Relaxed structures from a DFT study of interstitial O near the interface of amorphous Al2O3 on amorphous InGaZnO4

They can include metastable forms and reference structures, such as a clean host or a free molecule. Learned potentials proposed many of the starting structures, and made any amorphous part.

A periodic cell (Al52Ga20In20O159Zn20), relaxed in r2SCAN:
271
Lattice="11 0 0 0 11 0 0 0 25.6374" pbc="T T T"
O 7.585 9.482 0.218
O 0.291 9.918 0.233
Ga 8.309 3.764 0.313
In 2.579 3.952 0.489
Zn 6.96 0.255 0.676
Zn 3.564 0.547 0.686
O 5.718 7.184 0.651
In 9.424 9.09 1.042
Ga 5.698 5.299 1.076
O 8.974 5.339 1.099
In 3.589 7.517 1.067
O 1.402 7.722 1.126
O 5.854 3.231 1.172
In 10.959 6.146 1.173
O 3.844 5.391 1.305
O 3.087 2.21 1.639
O 9.103 2.667 1.591
Zn 0.004 2.892 1.63
O 3.362 9.811 1.586
O 0.424 0.971 1.731
Zn 1.485 9.649 1.83
O 0.944 4.468 2.172
O 5.835 0.288 2.342
O 8.813 10.607 2.44
O 9.652 7.55 2.528
Ga 5.824 2.121 2.573
O 6.399 5.548 2.862
Zn 8.456 5.822 2.962
Ga 10.384 0.303 3.076
O 4.309 7.697 3.074
Ga 2.852 2.028 3.436
Zn 8.883 2.881 3.496
O 0.415 9.729 3.481
In 4.289 9.875 3.483
O 1.058 6.712 3.683
O 7.197 2.091 3.797
O 4.608 2.68 3.882
Zn 4.999 4.689 3.976
Ga 1.343 4.87 3.963
Ga 10.752 7.984 3.957
O 2.919 0.357 4.142
In 7.392 10.921 4.094
O 9.383 4.554 4.247
Zn 2.882 7.112 4.246
In 6.04 7.313 4.28
O 1.64 3.005 4.367
O 6.052 9.374 4.434
O 10.129 1.469 4.47
O 3.212 5.185 4.548
O 7.941 6.873 4.974
Zn 1.614 10.187 5.02
O 2.957 8.822 5.107
Ga 5.689 2.42 5.51
O 6.181 4.216 5.533
O 8.772 10.074 5.462
Zn 0.123 2.976 5.665
O 10.667 8.134 5.757
O 6.543 0.868 5.872
O 0.856 4.924 5.883
In 8.302 4.97 5.956
O 5.05 6.815 6.102
In 2.788 4.064 6.378
In 9.781 0.561 6.465
O 4.11 2.338 6.573
In 8.674 8.231 6.552
Zn 0.293 6.543 6.731
O 0.837 10.758 6.707
In 3.859 8.272 6.923
O 9.685 2.653 6.973
Zn 2.717 0.937 7.071
O 1.477 2.552 7.184
Zn 5.656 5.389 7.349
O 4.136 10.381 7.252
O 9.416 6.306 7.37
O 1.734 7.683 7.604
In 6.359 10.784 7.58
O 7.033 8.776 7.731
O 7.439 4.459 7.791
Ga 0.808 9.303 7.878
O 3.995 4.524 8.021
O 8.417 0.415 8.101
O 6.075 1.904 8.541
In 8.1 2.572 8.465
Ga 4.386 2.718 8.553
O 10.113 9.055 8.615
In 0.291 3.066 8.846
Zn 8.549 5.539 9.013
O 4.179 8.333 9.036
O 3.327 1.145 9.073
O 5.916 6.122 9.233
Ga 3.882 10.234 9.155
O 1.952 9.766 9.32
O 10.936 1.098 9.446
O 9.455 3.824 9.627
Zn 2.23 7.621 9.584
In 6.298 8.149 9.608
O 5.742 10.36 9.697
In 9.356 10.917 9.936
Zn 1.639 0.524 10.072
O 1.741 3.864 10.068
Ga 9.984 7.914 10.137
O 8.306 7.092 10.206
Ga 4.661 5.282 10.271
Zn 6.183 1.209 10.385
O 4.531 3.422 10.352
O 0.471 6.916 10.379
O 8.08 1.524 10.537
O 3.181 6.399 10.731
Ga 2.963 2.972 11.339
O 9.782 9.397 11.291
In 1.171 5.3 11.597
O 2.056 1.405 11.663
In 9.172 2.883 11.688
O 4.996 0.959 11.82
O 3.296 9.285 11.836
Zn 7.488 6.314 11.938
Ga 4.198 7.496 11.931
O 5.424 5.919 11.958
O 5.862 8.485 11.955
O 10.949 3.647 12.268
O 8.131 4.58 12.376
Zn 4.893 10.198 12.509
O 2.786 4.284 12.591
O 4.481 2.022 12.678
O 10.027 1.11 12.785
Ga 0.871 1.25 13.035
Ga 9.77 8.976 13.098
O 8.275 7.802 13.169
Ga 2.215 9.063 13.329
Zn 4.238 5.108 13.432
O 0.494 8.25 13.449
O 3.305 7.269 13.511
O 0.493 5.611 13.648
O 7.612 2.272 13.736
Ga 6.673 8.451 13.771
Ga 5.797 2.344 13.914
O 1.484 10.729 13.891
Al 7.827 4.147 14.049
Al 0.076 3.963 14.063
O 6.166 10.217 14.064
O 5.881 4.17 14.207
O 1.007 2.484 14.346
O 9.466 9.982 14.585
Al 0.573 6.956 14.693
In 9.232 1.144 14.779
O 9.441 3.676 14.83
O 7.604 5.632 15.051
O 3.076 9.209 15.078
O 5.737 7.58 15.186
Al 3.64 7.492 15.342
O 4.104 5.703 15.425
O 5.304 1.521 15.499
Al 1.919 10.441 15.628
Al 5.864 5.526 15.66
O 1.948 6.77 15.735
O 10.172 7.265 15.696
Al 6.148 10.961 15.676
O 3.063 3.4 15.878
Al 1.407 2.5 16.098
O 0.652 4.255 16.075
Al 2.438 5.053 16.105
Al 9.804 9.021 16.052
O 7.794 0.351 16.202
Al 8.601 6.548 16.202
O 2.257 0.979 16.328
O 8.152 8.333 16.372
O 0.452 9.685 16.381
O 10.541 1.859 16.505
Al 4.546 2.787 16.557
Al 9.836 3.562 16.685
O 5.737 4.094 16.85
O 5.502 9.752 16.773
Al 6.464 8.194 16.902
O 8.076 2.808 17.249
O 8.968 5.12 17.226
O 6.757 6.372 17.319
O 3.967 7.668 17.302
Al 7.294 4.332 17.641
O 2.725 10.15 17.731
Al 7.876 1.154 17.785
O 2.506 5.21 17.875
Al 4.193 9.312 17.869
O 4.247 1.934 18.03
O 1.537 2.573 18.075
Al 0.979 9.575 18.09
Al 2.603 1.025 18.19
Al 2.74 6.873 18.347
O 10.326 3.505 18.523
Al 10.873 1.781 18.637
O 1.371 7.936 18.562
O 10.196 9.097 18.59
O 6.459 0.523 18.65
Al 1.155 4.292 18.671
O 6.69 8.48 18.698
O 0.862 0.205 18.838
O 9.303 0.807 18.761
O 0.127 5.739 18.933
Al 7.202 6.786 19.137
Al 9.462 5.038 19.221
O 8.942 6.837 19.306
Al 10.698 7.436 19.284
O 7.477 4.732 19.351
Al 5.096 1.49 19.533
O 4.544 9.34 19.652
Al 9.479 10.304 19.67
Al 6.372 9.956 19.795
O 3.298 0.851 19.956
O 3.464 6.737 19.959
O 5.951 6.376 20.338
O 1.894 4.23 20.361
O 0.443 1.918 20.456
O 5.991 2.789 20.475
O 7.986 10.15 20.506
Al 0.98 0.206 20.728
Al 4.854 7.752 20.745
Al 6.163 4.615 20.79
O 5.574 0.335 20.904
O 2.03 9.731 20.853
O 9.764 4.711 20.956
O 0.087 7.475 21.019
Al 3.729 10.413 20.987
Al 2.957 5.468 21.068
O 10.432 10.4 21.104
Al 1.305 2.989 21.49
O 6.21 8.756 21.467
O 4.388 4.57 21.641
Al 6.609 1.647 21.834
Al 0.056 5.778 21.816
Al 1.646 8.166 21.779
O 3.624 8.278 22.002
Al 7.594 9.605 22.142
O 1.831 6.288 22.156
O 8.272 2.338 22.261
O 7.19 4.854 22.307
Al 8.87 4.192 22.4
O 1.015 0.471 22.545
O 2.701 2.459 22.515
O 0.449 3.983 22.64
O 3.868 10.921 22.782
Al 4.155 3.368 22.922
Al 10.612 10.248 22.882
O 6.998 0.095 23.016
O 9.065 9.078 22.999
O 5.617 2.388 23.137
O 9.796 5.934 23.106
Al 2.481 0.86 23.32
O 0.765 8.858 23.281
O 5.03 6.449 23.587
Al 4.156 7.923 23.629
Al 6.581 5.764 23.71
Al 9.289 7.462 23.767
Al 5.358 10.833 23.752
Al 8.716 1.727 23.882
O 10.008 0.536 24.196
O 9.321 3.545 24.209
O 7.587 7.166 24.192
Al 0.105 3.951 24.333
O 5.372 9.127 24.256
O 4.073 3.486 24.688
O 2.838 8.053 24.758
O 2.161 0.541 24.979
Al 5.723 2.647 25.026
Al 1.054 8.396 25.013
O 6.703 4.611 25.095
O 5.207 0.815 25.237
O 7.511 1.955 25.185
O 1.002 5.164 25.215
O 10.275 7.665 25.233
Al 6.571 8.224 25.203
O 0.6 2.587 25.335
Al 0.455 0.752 25.503

A periodic cell (Al52Ga20In20O159Zn20, charge +1, net moment 1 μB), relaxed in r2SCAN:
271
Lattice="11 0 0 0 11 0 0 0 25.6374" pbc="T T T"
O 7.575 9.485 0.224
O 0.278 9.92 0.239
Ga 8.303 3.767 0.312
In 2.578 3.96 0.494
Zn 6.961 0.261 0.687
Zn 3.553 0.547 0.682
O 5.699 7.195 0.657
Ga 5.697 5.31 1.072
O 8.965 5.345 1.098
In 3.575 7.518 1.091
O 1.39 7.724 1.143
In 9.412 9.092 1.052
O 5.853 3.241 1.17
In 10.947 6.148 1.171
O 3.843 5.388 1.335
O 3.09 2.212 1.643
O 9.097 2.676 1.6
Zn 0.003 2.904 1.638
O 3.341 9.826 1.61
O 0.416 0.978 1.738
Zn 1.463 9.65 1.837
O 0.935 4.489 2.187
O 5.83 0.301 2.359
O 8.783 10.624 2.441
O 9.644 7.558 2.548
Ga 5.793 2.134 2.567
O 6.393 5.573 2.862
Zn 8.444 5.835 2.954
Ga 10.356 0.32 3.07
O 4.286 7.709 3.104
Ga 2.846 2.045 3.438
Zn 8.855 2.904 3.493
O 0.389 9.745 3.489
In 4.269 9.893 3.5
O 1.048 6.73 3.739
O 7.157 2.127 3.818
O 4.595 2.712 3.886
Zn 4.968 4.72 3.944
Ga 1.334 4.886 3.981
Ga 10.735 8.002 3.983
In 7.366 10.939 4.108
O 2.93 0.395 4.194
O 9.37 4.572 4.25
Zn 2.868 7.138 4.296
In 6.028 7.336 4.294
O 1.629 3.021 4.359
O 10.097 1.49 4.468
O 6.022 9.402 4.469
O 3.201 5.204 4.591
O 7.924 6.9 4.998
Zn 1.59 10.228 5.009
O 2.937 8.862 5.14
O 8.755 10.07 5.448
Ga 5.736 2.461 5.478
O 6.165 4.278 5.519
Zn 0.139 2.953 5.651
O 10.662 8.152 5.795
O 6.601 0.93 5.927
O 0.851 4.912 5.921
In 8.296 4.991 5.956
O 5.029 6.857 6.124
In 9.746 0.57 6.443
In 2.797 4.088 6.413
O 4.161 2.392 6.588
In 8.655 8.248 6.565
Zn 0.277 6.536 6.742
O 0.783 10.778 6.683
In 3.852 8.325 6.945
Zn 2.759 0.944 7.046
O 9.725 2.663 7.011
O 1.515 2.539 7.181
Zn 5.668 5.402 7.3
O 4.178 10.428 7.294
O 9.392 6.314 7.386
O 1.729 7.668 7.615
In 6.37 10.831 7.633
O 7.018 8.813 7.745
O 7.423 4.426 7.778
Ga 0.77 9.285 7.807
O 8.437 0.428 8.113
O 4.028 4.543 8.104
In 8.097 2.562 8.509
Ga 4.418 2.695 8.537
O 6.084 1.882 8.638
O 10.093 9.054 8.617
In 0.216 3.097 8.758
Zn 8.506 5.53 9.01
O 3.33 1.192 9.08
O 4.159 8.368 9.065
O 5.938 6.134 9.214
O 1.915 9.846 9.189
Ga 3.882 10.276 9.206
O 10.874 1.2 9.564
O 9.425 3.843 9.648
Zn 2.229 7.654 9.595
In 6.276 8.158 9.586
O 5.771 10.379 9.8
Zn 1.598 0.586 9.981
O 1.668 3.935 9.983
In 9.349 10.905 9.953
Ga 4.626 5.227 10.111
Ga 9.973 7.905 10.124
O 8.292 7.083 10.218
O 4.516 3.374 10.379
O 0.484 6.943 10.4
Zn 6.122 1.303 10.532
O 8.071 1.496 10.57
O 3.221 6.371 10.709
Ga 2.837 3.02 11.163
O 9.749 9.365 11.301
O 3.479 10.186 11.339
O 2.125 1.407 11.635
In 1.127 5.304 11.592
O 2.656 9.16 11.586
In 9.22 2.796 11.714
Zn 7.564 6.21 11.927
O 5.494 5.763 11.953
Ga 4.3 7.175 12.019
O 5.675 8.472 12.05
O 5.285 1.229 12.247
O 10.988 3.606 12.268
O 8.171 4.495 12.403
Zn 5.305 10.354 12.379
O 2.803 4.241 12.524
O 10.124 1.008 12.771
Ga 0.942 1.233 13.022
O 8.238 7.747 13.149
Ga 9.735 8.941 13.101
Zn 4.37 4.701 13.416
O 3.272 7.441 13.463
O 0.452 8.218 13.493
Ga 2.147 9.021 13.472
O 0.511 5.591 13.627
Ga 5.988 2.005 13.724
O 7.824 2.153 13.772
Ga 6.669 8.375 13.829
O 1.58 10.736 13.921
O 5.917 3.808 14.057
Al 0.08 3.948 14.069
Al 7.802 4.043 14.065
O 6.331 10.163 14.095
O 1.011 2.463 14.341
O 9.479 9.905 14.614
Al 0.557 6.904 14.711
In 9.342 1.039 14.801
O 9.456 3.762 14.858
O 7.485 5.577 15.025
O 3.105 9.2 15.141
O 5.704 7.58 15.238
O 4.137 5.673 15.286
Al 3.663 7.483 15.338
O 5.347 1.419 15.393
O 1.983 6.747 15.687
O 10.175 7.207 15.725
Al 1.977 10.442 15.699
Al 6.223 10.908 15.707
O 3.103 3.387 15.819
Al 5.838 5.643 15.804
O 0.694 4.255 16.048
Al 1.429 2.508 16.087
Al 2.469 5.029 16.069
Al 8.585 6.485 16.136
Al 9.818 8.973 16.108
O 7.861 0.279 16.249
O 2.291 1.004 16.326
O 8.143 8.266 16.334
Al 4.609 2.73 16.429
O 0.472 9.675 16.373
O 10.557 1.855 16.485
Al 9.819 3.544 16.677
O 5.748 4.086 16.787
O 5.518 9.73 16.797
Al 6.493 8.204 16.955
O 8.075 2.77 17.249
O 8.92 5.098 17.21
O 6.693 6.376 17.341
O 3.965 7.638 17.298
Al 7.281 4.276 17.648
O 2.729 10.148 17.689
Al 7.908 1.122 17.802
O 2.528 5.204 17.841
O 4.308 1.925 17.949
Al 4.186 9.291 17.865
O 1.554 2.58 18.064
Al 0.985 9.578 18.088
Al 2.645 1.052 18.169
Al 2.737 6.859 18.352
O 10.329 3.498 18.5
O 1.375 7.938 18.549
O 10.178 9.087 18.537
O 6.484 0.505 18.651
Al 10.896 1.778 18.651
Al 1.169 4.297 18.65
O 6.734 8.474 18.724
O 0.883 0.202 18.834
O 9.334 0.801 18.777
O 0.126 5.735 18.881
Al 9.467 5.031 19.211
Al 7.206 6.763 19.159
O 7.463 4.73 19.343
O 8.947 6.822 19.303
Al 10.7 7.424 19.265
Al 5.125 1.494 19.491
O 4.548 9.33 19.641
Al 9.48 10.284 19.667
Al 6.38 9.947 19.809
O 3.341 0.873 19.902
O 3.456 6.732 19.961
O 1.883 4.241 20.351
O 5.944 6.374 20.351
O 0.456 1.913 20.451
O 5.996 2.787 20.463
O 7.995 10.153 20.518
Al 0.979 0.196 20.727
Al 6.15 4.61 20.8
Al 4.846 7.751 20.759
O 2.063 9.749 20.849
O 5.572 0.335 20.889
O 9.772 4.709 20.944
O 0.108 7.471 20.993
Al 3.756 10.453 20.967
Al 2.951 5.469 21.078
O 10.451 10.36 21.088
Al 1.3 2.998 21.486
O 6.205 8.764 21.466
O 4.381 4.564 21.641
Al 6.605 1.648 21.833
Al 0.057 5.783 21.819
Al 1.66 8.171 21.779
O 3.615 8.254 22.015
O 1.825 6.283 22.167
Al 7.59 9.608 22.152
O 8.27 2.34 22.259
O 7.19 4.854 22.305
Al 8.873 4.195 22.394
O 1.004 0.467 22.54
O 2.693 2.456 22.509
O 0.44 3.982 22.641
O 3.869 10.932 22.771
Al 4.146 3.365 22.925
Al 10.609 10.241 22.881
O 6.986 0.097 23.015
O 9.064 9.079 23.002
O 5.612 2.392 23.134
O 9.785 5.943 23.093
Al 2.471 0.855 23.316
O 0.766 8.854 23.28
O 5.025 6.442 23.595
Al 4.146 7.913 23.644
Al 6.581 5.765 23.708
Al 9.281 7.463 23.773
Al 5.35 10.834 23.757
Al 8.715 1.732 23.883
O 10.005 0.538 24.194
O 9.319 3.55 24.21
O 7.579 7.171 24.196
Al 0.105 3.947 24.336
O 5.361 9.126 24.256
O 4.066 3.485 24.69
O 2.831 8.051 24.778
O 2.151 0.537 24.976
Al 5.72 2.649 25.025
Al 1.047 8.396 25.019
O 6.7 4.617 25.096
O 5.203 0.816 25.244
O 7.508 1.959 25.186
O 0.998 5.163 25.219
O 10.27 7.666 25.238
Al 6.56 8.228 25.207
O 0.596 2.587 25.345
Al 0.446 0.753 25.505

A periodic cell (Al52Ga20In20O159Zn20, charge +1, net moment 1 μB), relaxed in r2SCAN:
271
Lattice="11 0 0 0 11 0 0 0 25.6374" pbc="T T T"
O 7.581 9.488 0.228
O 0.288 9.928 0.245
Ga 8.306 3.78 0.318
In 2.583 3.966 0.493
Zn 6.974 0.268 0.691
Zn 3.561 0.555 0.692
O 5.7 7.194 0.653
Ga 5.7 5.312 1.077
O 8.967 5.358 1.103
In 3.578 7.521 1.094
O 1.395 7.732 1.148
In 9.421 9.101 1.055
O 5.86 3.247 1.173
In 10.952 6.157 1.183
O 3.846 5.393 1.335
O 3.093 2.225 1.641
O 9.104 2.686 1.596
Zn 0.009 2.911 1.642
O 3.354 9.822 1.596
O 0.426 0.988 1.743
Zn 1.476 9.66 1.844
O 0.938 4.494 2.196
O 5.836 0.309 2.354
O 8.794 10.64 2.43
Ga 5.805 2.142 2.573
O 9.655 7.57 2.553
O 6.394 5.577 2.865
Zn 8.445 5.852 2.961
Ga 10.366 0.326 3.074
O 4.288 7.711 3.104
Ga 2.847 2.055 3.435
Zn 8.864 2.914 3.491
O 0.403 9.757 3.495
In 4.281 9.893 3.489
O 1.059 6.741 3.739
O 7.171 2.131 3.816
O 4.598 2.715 3.886
Zn 4.968 4.725 3.945
Ga 1.34 4.895 3.987
Ga 10.752 8.015 3.986
O 2.932 0.39 4.144
In 7.37 10.948 4.098
O 9.374 4.581 4.249
Zn 2.877 7.148 4.314
In 6.023 7.34 4.302
O 1.643 3.026 4.38
O 10.113 1.508 4.464
O 6.035 9.405 4.458
O 3.203 5.21 4.591
O 7.928 6.901 4.982
Zn 1.618 10.25 5.013
O 2.955 8.876 5.147
O 8.776 10.076 5.415
Ga 5.709 2.462 5.492
O 6.155 4.276 5.522
Zn 0.148 2.972 5.675
O 10.67 8.157 5.8
O 6.577 0.926 5.914
O 0.851 4.921 5.916
In 8.296 5 5.949
O 5.019 6.864 6.124
In 9.76 0.575 6.419
In 2.796 4.088 6.412
In 8.662 8.254 6.544
O 4.142 2.383 6.6
O 0.796 10.791 6.683
Zn 0.282 6.538 6.754
O 9.738 2.662 7.027
In 3.845 8.33 6.969
Zn 2.732 0.944 7.139
O 1.511 2.565 7.226
Zn 5.657 5.405 7.294
O 9.392 6.316 7.386
O 4.149 10.427 7.35
O 1.731 7.673 7.613
In 6.345 10.822 7.613
O 7.017 8.804 7.697
O 7.427 4.427 7.764
Ga 0.769 9.288 7.795
O 8.431 0.433 8.067
O 4.016 4.552 8.098
In 8.079 2.556 8.469
O 6.075 1.901 8.639
Ga 4.407 2.71 8.556
O 10.08 9.058 8.597
In 0.208 3.06 8.81
Zn 8.486 5.536 9.004
O 3.335 1.206 9.127
O 4.189 8.349 9.083
O 5.96 6.133 9.198
O 1.894 9.812 9.204
Ga 3.903 10.257 9.293
O 10.93 1.149 9.579
Zn 2.219 7.741 9.626
In 6.311 8.167 9.562
O 9.386 3.821 9.672
O 5.849 10.371 9.74
In 9.362 10.891 9.878
Zn 1.645 0.511 10.098
O 1.586 3.947 10.09
Ga 4.638 5.272 10.123
Ga 9.967 7.918 10.113
O 8.289 7.099 10.211
O 4.499 3.426 10.385
O 0.474 6.966 10.399
Zn 6.123 1.253 10.51
O 8.069 1.445 10.545
O 3.174 6.353 10.684
Ga 2.854 3.047 11.193
O 9.755 9.391 11.284
O 3.518 10.221 11.268
In 1.294 5.431 11.593
O 2.895 8.943 11.598
O 2.126 1.469 11.673
In 9.048 2.841 11.679
O 5.442 5.867 11.914
Zn 7.49 6.27 11.919
Ga 4.227 7.351 11.94
O 5.719 8.507 12.042
O 5.273 1.296 12.214
O 10.874 3.438 12.39
O 8.176 4.581 12.422
Zn 5.196 10.398 12.357
O 2.798 4.249 12.581
O 10.182 1.169 12.785
Ga 1.027 1.215 13.074
Ga 9.726 8.904 13.061
O 8.22 7.762 13.157
Zn 4.39 4.848 13.383
O 0.45 8.171 13.434
Ga 2.17 8.97 13.38
O 0.404 5.518 13.527
O 3.243 7.294 13.467
Ga 5.954 2.06 13.694
O 7.808 2.184 13.696
Ga 6.628 8.416 13.786
O 1.555 10.668 13.897
O 5.912 3.865 14.037
Al 7.788 4.079 14.068
O 6.282 10.198 14.078
Al 0.069 3.908 14.175
O 1.043 2.445 14.379
O 9.507 9.957 14.534
Al 0.54 6.846 14.632
In 9.31 1.099 14.813
O 9.42 3.711 14.898
O 7.497 5.586 15.043
O 3.098 9.16 15.081
O 5.717 7.586 15.228
O 4.143 5.662 15.333
Al 3.638 7.449 15.315
O 5.352 1.462 15.376
O 1.947 6.695 15.635
O 10.158 7.192 15.637
Al 1.974 10.391 15.682
Al 6.196 10.93 15.685
Al 5.848 5.659 15.812
O 3.098 3.373 15.855
O 0.682 4.254 16.01
Al 9.83 8.97 15.995
Al 1.443 2.491 16.119
Al 2.477 5.018 16.077
O 7.844 0.305 16.225
Al 8.585 6.496 16.151
O 2.274 0.964 16.315
O 8.178 8.295 16.336
Al 4.617 2.743 16.441
O 0.454 9.649 16.37
O 10.552 1.853 16.504
Al 9.792 3.527 16.718
O 5.759 4.096 16.799
O 5.511 9.741 16.785
Al 6.516 8.231 16.933
O 8.928 5.101 17.222
O 8.075 2.767 17.276
O 6.721 6.4 17.335
O 3.941 7.626 17.282
Al 7.287 4.279 17.661
O 2.72 10.115 17.669
Al 7.907 1.109 17.806
O 2.505 5.201 17.845
O 4.309 1.904 17.942
Al 4.186 9.273 17.858
O 1.557 2.575 18.059
Al 0.967 9.562 18.094
Al 2.642 1.021 18.162
Al 2.736 6.852 18.363
O 10.335 3.495 18.516
O 1.375 7.922 18.552
O 10.207 9.087 18.613
O 6.486 0.498 18.651
Al 10.899 1.768 18.657
Al 1.169 4.291 18.68
O 6.74 8.49 18.71
O 0.897 0.2 18.83
O 9.337 0.791 18.778
O 0.126 5.73 18.911
Al 9.466 5.035 19.234
Al 7.21 6.782 19.159
O 8.949 6.824 19.317
Al 10.705 7.426 19.293
O 7.47 4.731 19.352
Al 5.123 1.486 19.492
O 4.548 9.319 19.637
Al 9.481 10.286 19.692
Al 6.38 9.946 19.812
O 3.341 0.856 19.896
O 3.46 6.723 19.966
O 5.947 6.376 20.34
O 1.895 4.232 20.364
O 0.467 1.914 20.45
O 5.997 2.783 20.46
O 7.99 10.16 20.53
Al 0.985 0.196 20.734
Al 6.154 4.61 20.801
Al 4.847 7.747 20.762
O 5.57 0.33 20.889
O 2.058 9.743 20.853
O 9.775 4.705 20.961
O 0.111 7.466 21.019
Al 3.756 10.44 20.971
Al 2.957 5.466 21.09
O 10.448 10.386 21.111
Al 1.308 2.989 21.501
O 6.209 8.758 21.461
O 4.391 4.563 21.642
Al 6.607 1.643 21.835
Al 0.064 5.778 21.838
Al 1.661 8.172 21.793
O 3.619 8.262 22.015
O 1.836 6.282 22.179
Al 7.59 9.605 22.161
O 8.271 2.339 22.265
O 7.19 4.858 22.306
Al 8.869 4.193 22.405
O 1.016 0.479 22.545
O 2.708 2.456 22.512
O 0.455 3.984 22.65
O 3.873 10.928 22.774
Al 4.157 3.367 22.929
Al 10.614 10.253 22.896
O 6.984 0.096 23.017
O 9.068 9.082 23.009
O 5.619 2.393 23.136
O 9.792 5.941 23.11
Al 2.483 0.858 23.324
O 0.772 8.865 23.289
O 5.027 6.444 23.582
Al 4.15 7.915 23.646
Al 6.583 5.77 23.711
Al 9.286 7.466 23.78
Al 5.353 10.835 23.764
Al 8.72 1.737 23.89
O 10.012 0.544 24.201
O 9.322 3.552 24.213
O 7.582 7.176 24.197
Al 0.107 3.955 24.344
O 5.367 9.127 24.257
O 4.075 3.492 24.692
O 2.834 8.049 24.777
O 2.16 0.544 24.983
Al 5.726 2.652 25.029
Al 1.053 8.403 25.027
O 6.706 4.622 25.096
O 5.206 0.821 25.245
O 7.512 1.961 25.19
O 0.999 5.171 25.228
O 10.275 7.674 25.243
Al 6.566 8.232 25.212
O 0.602 2.595 25.347
Al 0.456 0.761 25.514
